Relaxed point defects in AsCu3S4 (Pmn21)

Each is one defect in a periodic cell, named by the atoms that it adds and removes. Nearby atoms may have rearranged, and its site needn't be the most stable one. Unless it was free, the lattice is the bulk crystal's, which may come from another functional.

Cu in place of one As atom (As7Cu25S32, charge -4), loosely relaxed in r2SCAN:
64
Lattice="7.373 6.4068 -6.1271 7.373 -6.4068 -6.1271 -7.373 6.4068 -6.1271" pbc="T T T"
As 7.374 5.322 -15.322
S 3.681 7.497 -14.664
S 5.473 4.268 -14.546
S 9.279 4.272 -14.546
Cu 7.373 0.986 -12.378
As 3.674 1.144 -12.251
Cu 1.842 4.307 -12.267
Cu 5.489 4.293 -12.277
Cu 9.255 4.289 -12.277
As 3.687 7.536 -12.294
Cu 1.855 10.682 -12.266
As 11.082 1.143 -12.25
S 7.374 5.318 -11.587
S 1.715 2.203 -11.459
S 5.638 2.167 -11.502
S 9.119 2.159 -11.505
S -0.001 5.306 -11.527
S 3.674 5.396 -11.463
S 0.001 11.72 -11.517
S 1.769 8.554 -11.447
As 7.375 -1.119 -9.257
Cu 3.712 -1.022 -9.253
Cu 11.043 -1.024 -9.25
Cu -0.001 5.328 -9.31
Cu 5.566 2.11 -9.234
Cu 9.186 2.112 -9.235
Cu -1.845 2.163 -9.19
Cu 1.847 2.165 -9.191
Cu -3.661 5.308 -9.166
Cu 3.666 5.31 -9.167
As 7.372 5.3 -9.241
Cu -1.789 8.536 -9.164
Cu 1.789 8.543 -9.164
S 3.695 1.093 -8.538
S 1.811 4.274 -8.451
S 0.002 7.389 -8.465
S -3.659 7.463 -8.471
S 3.655 7.464 -8.468
S 5.496 -2.16 -8.431
S 9.255 -2.159 -8.43
S 7.376 0.974 -8.433
S 0.001 1.054 -8.429
S 5.513 4.237 -8.403
S 9.237 4.238 -8.406
S -1.81 4.271 -8.448
Cu 7.374 -5.405 -6.157
Cu 0.001 1.014 -6.165
As 3.691 1.128 -6.168
Cu -1.836 4.265 -6.22
Cu 1.836 4.264 -6.223
Cu 5.527 -2.097 -6.142
Cu 7.372 0.995 -6.147
Cu 5.518 4.277 -6.137
S 0.001 5.312 -5.47
S -3.668 5.365 -5.398
S 3.665 5.366 -5.397
S 5.664 -4.201 -5.331
S 3.695 -1.01 -5.335
S -1.773 2.158 -5.327
S 1.78 2.156 -5.329
S 5.607 2.15 -5.318
Cu -1.853 2.098 -3.059
Cu 1.851 2.1 -3.061
S 0 1.006 -2.294
